Relaxed structures: Pnma YF3(010) on Fm-3m SnF3(110)

2 cells of YF3(010) on 1 of SnF3(110), with [100] along [1-10]; the film is strained by +0.0% and −3.6% in the plane and +1.7% along its normal. The learned potential PET-MAD placed the film on the substrate, for up to three pairs of terminations. DFT then relaxed up to 6 Å on each side of the interface, with the rest of the substrate held and the rest of the film rigid, and the same atoms of each slab alone.

The strained slab of Pnma YF3(010) alone (72 F and 24 Y atoms), relaxed in r2SCAN+rVV10:
96
Lattice="6.1395 0 0 0 8.6826 0 0 0 33.6" pbc="T T F"
F 5.407 1.56 6.822
F 2.338 2.547 6.822
F 5.408 5.904 6.821
F 2.337 6.891 6.822
F 3.195 0.524 8.053
Y 1.033 1.292 8.104
Y 4.103 2.818 8.103
F 0.125 3.586 8.051
F 3.195 4.865 8.051
Y 1.033 5.633 8.104
Y 4.103 7.16 8.103
F 0.126 7.927 8.054
F 5.367 1.536 9.438
F 2.296 2.575 9.437
F 5.366 5.876 9.437
F 2.298 6.915 9.438
F 1.277 0.423 10.272
F 4.346 3.686 10.273
F 1.276 4.764 10.272
F 4.347 8.027 10.273
Y 5.598 0.709 11.59
F 3.444 1.349 11.597
F 0.375 2.76 11.595
Y 2.528 3.401 11.591
Y 5.597 5.051 11.59
F 3.444 5.69 11.597
F 0.375 7.102 11.594
Y 2.528 7.742 11.591
F 1.287 0.445 12.887
F 4.361 3.664 12.889
F 1.287 4.787 12.887
F 4.361 8.006 12.889
F 5.367 1.493 13.765
F 2.292 2.612 13.763
F 5.367 5.835 13.765
F 2.292 6.953 13.763
F 3.211 0.594 15.066
Y 1.06 1.213 15.064
Y 4.126 2.883 15.063
F 0.14 3.511 15.063
F 3.211 4.935 15.066
Y 1.06 5.554 15.064
Y 4.126 7.224 15.063
F 0.14 7.852 15.063
F 5.364 1.492 16.363
F 2.292 2.612 16.363
F 5.364 5.833 16.363
F 2.292 6.953 16.363
F 1.286 0.445 17.238
F 4.359 3.669 17.237
F 1.286 4.786 17.238
F 4.359 8.01 17.237
Y 5.592 0.726 18.537
F 3.44 1.343 18.537
F 0.374 2.768 18.539
Y 2.526 3.397 18.537
Y 5.592 5.068 18.537
F 3.44 5.684 18.537
F 0.374 7.11 18.539
Y 2.526 7.738 18.537
F 1.287 0.445 19.835
F 4.361 3.664 19.838
F 1.287 4.787 19.835
F 4.361 8.006 19.838
F 5.367 1.493 20.713
F 2.292 2.612 20.712
F 5.367 5.835 20.713
F 2.292 6.953 20.712
F 3.213 0.593 22.009
Y 1.056 1.221 22.02
Y 4.126 2.884 22.019
F 0.142 3.513 22.007
F 3.213 4.934 22.009
Y 1.056 5.562 22.02
Y 4.126 7.225 22.019
F 0.142 7.854 22.007
F 5.375 1.51 23.332
F 2.307 2.594 23.331
F 5.375 5.851 23.332
F 2.307 6.935 23.331
F 1.285 0.405 24.177
F 4.353 3.705 24.175
F 1.285 4.746 24.177
F 4.353 8.046 24.175
Y 5.614 0.653 25.512
Y 2.544 3.457 25.512
Y 5.614 4.994 25.512
Y 2.544 7.798 25.512
F 3.452 1.411 25.563
F 0.384 2.697 25.565
F 3.452 5.752 25.563
F 0.384 7.039 25.565
F 1.236 0.382 26.803
F 4.308 3.725 26.802
F 1.236 4.723 26.803
F 4.308 8.066 26.802
